Relaxed surfaces of FeCo4Ga (C2/m)

Miller indices refer to the conventional cell with roughly a = 9.0 Å, b = 2.9 Å, c = 5.6 Å, beta = 108.0°. A slab's termination, or an adsorbate's site, needn't be the most stable one. Unless it was free, the lattice is the bulk crystal's, which may come from another functional.

A (11-2) slab (20 Co, 5 Fe and 5 Ga atoms, net moment 46.4 μB), relaxed in RPBE:
30
Lattice="4.8016 0 0 1.3817 7.3654 0 0 0 22.3043" pbc="T T F"
Ga 3.082 3.684 6.821
Fe 4.789 0.002 7.098
Co 2.619 1.208 7.193
Co 0.476 2.447 7.202
Co 5.653 4.902 7.184
Co 3.578 6.177 7.178
Co 1.273 0.697 9.088
Fe 3.907 1.917 9.112
Co 1.75 3.11 9.136
Co 4.372 4.344 9.137
Ga 2.205 5.571 9.137
Co 4.826 6.831 9.101
Co 2.532 1.391 11.127
Co 5.2 2.641 11.126
Ga 4.722 0.154 11.152
Fe 3.012 3.836 11.152
Co 5.625 5.032 11.179
Co 3.491 6.282 11.177
Co 1.197 0.842 13.204
Ga 3.818 2.102 13.168
Co 1.651 3.329 13.167
Co 4.273 4.563 13.168
Fe 2.117 5.756 13.192
Co 4.75 6.976 13.216
Co 2.445 1.496 15.127
Co 5.172 2.771 15.12
Co 5.547 5.226 15.103
Co 3.405 6.465 15.111
Fe 4.654 0.306 15.206
Ga 2.941 3.989 15.483

A (11-2) slab with O added as an adsorbate (40 Co, 10 Fe, 10 Ga and 1 O atoms, net moment 92.4 μB), relaxed in RPBE with the first 36 atoms held:
61
Lattice="-3.4198 7.3654 0 -9.6032 0 0 0 0 22.3043" pbc="T T F"
Ga -6.521 3.684 5.571
Ga -1.72 3.684 5.571
Fe -4.814 0.002 5.848
Fe -0.013 0.002 5.848
Co -6.984 1.208 5.943
Co -2.183 1.208 5.943
Co -8.752 4.902 5.934
Co -3.95 4.902 5.934
Co -10.827 6.177 5.928
Co -6.025 6.177 5.928
Co -9.127 2.447 5.952
Co -4.326 2.447 5.952
Co -8.33 0.697 7.838
Co -3.529 0.697 7.838
Fe -5.697 1.917 7.862
Fe -0.895 1.917 7.862
Co -7.853 3.11 7.886
Co -3.051 3.11 7.886
Co -10.033 4.344 7.887
Co -5.231 4.344 7.887
Ga -7.398 5.571 7.887
Ga -2.596 5.571 7.887
Co -9.579 6.831 7.851
Co -4.777 6.831 7.851
Ga -4.882 0.154 9.902
Ga -0.08 0.154 9.902
Co -7.071 1.391 9.877
Co -2.269 1.391 9.877
Co -9.205 2.641 9.876
Co -4.403 2.641 9.876
Fe -6.592 3.836 9.902
Fe -1.79 3.836 9.902
Co -8.78 5.032 9.929
Co -3.978 5.032 9.929
Co -10.914 6.282 9.927
Co -6.112 6.282 9.927
Ga -0.984 2.096 11.888
Co -7.953 3.342 11.948
Co -3.145 3.335 11.894
Co -10.147 4.558 11.926
Co -5.327 4.551 11.901
Fe -7.474 5.771 11.936
Fe -2.677 5.766 11.943
Co -9.647 6.947 11.945
Co -8.392 0.85 11.977
Co -3.619 0.849 11.954
Ga -5.821 2.078 11.957
Co -4.855 6.978 11.955
Co -4.4 2.803 13.836
Co -8.815 5.184 13.821
Co -4.068 5.246 13.837
Co -6.202 6.505 13.849
Fe -0.196 0.31 13.94
Co -2.352 1.524 13.852
Co -9.301 2.774 13.856
Co -11.019 6.474 13.934
Fe -4.949 0.331 14.023
Co -7.247 1.586 13.972
Ga -6.609 4.043 14.217
Ga -1.9 4.008 14.221
O -6.51 0.219 15.069

A (11-2) slab with O added as an adsorbate (40 Co, 10 Fe, 10 Ga and 1 O atoms, net moment 92.4 μB), relaxed in RPBE with the first 36 atoms held:
61
Lattice="-3.4198 7.3654 0 -9.6032 0 0 0 0 22.3043" pbc="T T F"
Ga -6.521 3.684 5.571
Ga -1.72 3.684 5.571
Fe -4.814 0.002 5.848
Fe -0.013 0.002 5.848
Co -6.984 1.208 5.943
Co -2.183 1.208 5.943
Co -8.752 4.902 5.934
Co -3.95 4.902 5.934
Co -10.827 6.177 5.928
Co -6.025 6.177 5.928
Co -9.127 2.447 5.952
Co -4.326 2.447 5.952
Co -8.33 0.697 7.838
Co -3.529 0.697 7.838
Fe -5.697 1.917 7.862
Fe -0.895 1.917 7.862
Co -7.853 3.11 7.886
Co -3.051 3.11 7.886
Co -10.033 4.344 7.887
Co -5.231 4.344 7.887
Ga -7.398 5.571 7.887
Ga -2.596 5.571 7.887
Co -9.579 6.831 7.851
Co -4.777 6.831 7.851
Ga -4.882 0.154 9.902
Ga -0.08 0.154 9.902
Co -7.071 1.391 9.877
Co -2.269 1.391 9.877
Co -9.205 2.641 9.876
Co -4.403 2.641 9.876
Fe -6.592 3.836 9.902
Fe -1.79 3.836 9.902
Co -8.78 5.032 9.929
Co -3.978 5.032 9.929
Co -10.914 6.282 9.927
Co -6.112 6.282 9.927
Ga -5.791 2.109 11.893
Ga -0.985 2.103 11.914
Co -7.956 3.338 11.901
Co -3.147 3.342 11.943
Co -10.137 4.573 11.9
Co -5.323 4.571 11.945
Fe -7.478 5.769 11.948
Co -8.42 0.847 11.955
Co -3.612 0.844 11.958
Fe -2.701 5.764 11.952
Co -9.653 6.985 11.954
Co -4.859 6.984 11.951
Co -9.226 2.758 13.849
Co -8.866 5.234 13.837
Co -10.978 6.487 13.837
Fe -4.95 0.298 13.945
Co -7.15 1.492 13.855
Co -2.391 1.581 13.866
Co -4.486 2.768 13.859
Co -4.019 5.165 13.911
Co -6.209 6.473 13.93
Fe -9.749 0.327 14.031
Ga -11.397 4.014 14.218
Ga -6.734 3.961 14.211
O -4.645 6.556 15.062

A (11-2) slab with O added as an adsorbate (40 Co, 10 Fe, 10 Ga and 1 O atoms, net moment 92.5 μB), relaxed in RPBE with the first 36 atoms held:
61
Lattice="-3.4198 7.3654 0 -9.6032 0 0 0 0 22.3043" pbc="T T F"
Ga -6.521 3.684 5.571
Ga -1.72 3.684 5.571
Fe -4.814 0.002 5.848
Fe -0.013 0.002 5.848
Co -6.984 1.208 5.943
Co -2.183 1.208 5.943
Co -8.752 4.902 5.934
Co -3.95 4.902 5.934
Co -10.827 6.177 5.928
Co -6.025 6.177 5.928
Co -9.127 2.447 5.952
Co -4.326 2.447 5.952
Co -8.33 0.697 7.838
Co -3.529 0.697 7.838
Fe -5.697 1.917 7.862
Fe -0.895 1.917 7.862
Co -7.853 3.11 7.886
Co -3.051 3.11 7.886
Co -10.033 4.344 7.887
Co -5.231 4.344 7.887
Ga -7.398 5.571 7.887
Ga -2.596 5.571 7.887
Co -9.579 6.831 7.851
Co -4.777 6.831 7.851
Ga -4.882 0.154 9.902
Ga -0.08 0.154 9.902
Co -7.071 1.391 9.877
Co -2.269 1.391 9.877
Co -9.205 2.641 9.876
Co -4.403 2.641 9.876
Fe -6.592 3.836 9.902
Fe -1.79 3.836 9.902
Co -8.78 5.032 9.929
Co -3.978 5.032 9.929
Co -10.914 6.282 9.927
Co -6.112 6.282 9.927
Ga -5.792 2.105 11.903
Ga -0.993 2.111 11.897
Co -7.943 3.337 11.923
Co -3.173 3.34 11.945
Co -10.137 4.564 11.895
Co -5.337 4.558 11.93
Fe -7.495 5.778 11.947
Fe -2.681 5.77 11.924
Co -4.847 6.979 11.943
Co -8.395 0.867 11.979
Co -3.615 0.851 11.968
Co -9.653 6.991 11.979
Co -8.916 5.198 13.841
Co -4.021 5.196 13.832
Co -11.037 6.436 13.84
Co -6.138 6.496 13.849
Fe -0.153 0.294 13.948
Co -2.309 1.514 13.857
Co -9.231 2.73 13.853
Co -4.523 2.772 13.95
Fe -4.892 0.193 14.023
Co -7.133 1.544 13.967
Ga -11.436 3.982 14.239
Ga -6.723 4.118 14.173
O -5.548 1.564 15.087

A (11-2) slab (40 Co, 10 Fe and 10 Ga atoms, net moment 92.4 μB), relaxed in RPBE with the first 36 atoms held:
60
Lattice="-3.4198 7.3654 0 -9.6032 0 0 0 0 22.3043" pbc="T T F"
Ga -6.521 3.684 5.571
Ga -1.72 3.684 5.571
Fe -4.814 0.002 5.848
Fe -0.013 0.002 5.848
Co -6.984 1.208 5.943
Co -2.183 1.208 5.943
Co -8.752 4.902 5.934
Co -3.95 4.902 5.934
Co -10.827 6.177 5.928
Co -6.025 6.177 5.928
Co -9.127 2.447 5.952
Co -4.326 2.447 5.952
Co -8.33 0.697 7.838
Co -3.529 0.697 7.838
Fe -5.697 1.917 7.862
Fe -0.895 1.917 7.862
Co -7.853 3.11 7.886
Co -3.051 3.11 7.886
Co -10.033 4.344 7.887
Co -5.231 4.344 7.887
Ga -7.398 5.571 7.887
Ga -2.596 5.571 7.887
Co -9.579 6.831 7.851
Co -4.777 6.831 7.851
Ga -4.882 0.154 9.902
Ga -0.08 0.154 9.902
Co -7.071 1.391 9.877
Co -2.269 1.391 9.877
Co -9.205 2.641 9.876
Co -4.403 2.641 9.876
Fe -6.592 3.836 9.902
Fe -1.79 3.836 9.902
Co -8.78 5.032 9.929
Co -3.978 5.032 9.929
Co -10.914 6.282 9.927
Co -6.112 6.282 9.927
Ga -5.785 2.099 11.914
Ga -0.985 2.101 11.916
Co -7.947 3.329 11.916
Co -3.149 3.329 11.917
Co -10.131 4.56 11.918
Co -5.329 4.561 11.917
Fe -7.488 5.756 11.943
Fe -2.683 5.758 11.938
Co -8.404 0.843 11.952
Co -3.604 0.841 11.951
Co -9.653 6.972 11.964
Co -4.852 6.975 11.96
Co -4.049 5.228 13.849
Co -7.155 1.498 13.874
Co -2.367 1.502 13.874
Co -9.23 2.776 13.864
Co -4.443 2.773 13.865
Co -8.863 5.229 13.851
Co -11.01 6.47 13.858
Co -6.196 6.468 13.855
Fe -4.947 0.306 13.954
Fe -0.156 0.307 13.95
Ga -6.664 3.996 14.236
Ga -1.856 3.993 14.237
